Relaxed structures from a DFT study of rutile TiO2; (100) film at -1% biaxial strain

They can include metastable forms, forms that only their symmetry keeps from distorting, and reference structures, such as a clean host or a free molecule. Many lattices were held, and may come from another functional. Learned potentials proposed many of the starting structures, and made any amorphous part.

A crystal, started in the rutile structure (TiO2), relaxed in r2SCAN+rVV10 while clamped as a (100) film:
{"group": "Pnnm", "cell": {"a": 4.538, "b": 4.642, "c": 2.921}, "sites": [["O", "4g", 0.2019, 0.3099, 0], ["Ti", "2d", 0, 0.5, 0.5]]}

A crystal, started in the rutile structure (TiO2), relaxed in LDA while clamped as a (100) film:
{"group": "Pnnm", "cell": {"a": 4.506, "b": 4.611, "c": 2.89}, "sites": [["O", "4g", 0.2027, 0.3097, 0], ["Ti", "2d", 0, 0.5, 0.5]]}

A crystal, started in the rutile structure (TiO2), loosely relaxed in PBEsol while clamped as a (100) film:
{"group": "Pnnm", "cell": {"a": 4.547, "b": 4.649, "c": 2.91}, "sites": [["O", "4g", 0.2013, 0.8094, 0], ["Ti", "2b", 0, 0, 0.5]]}
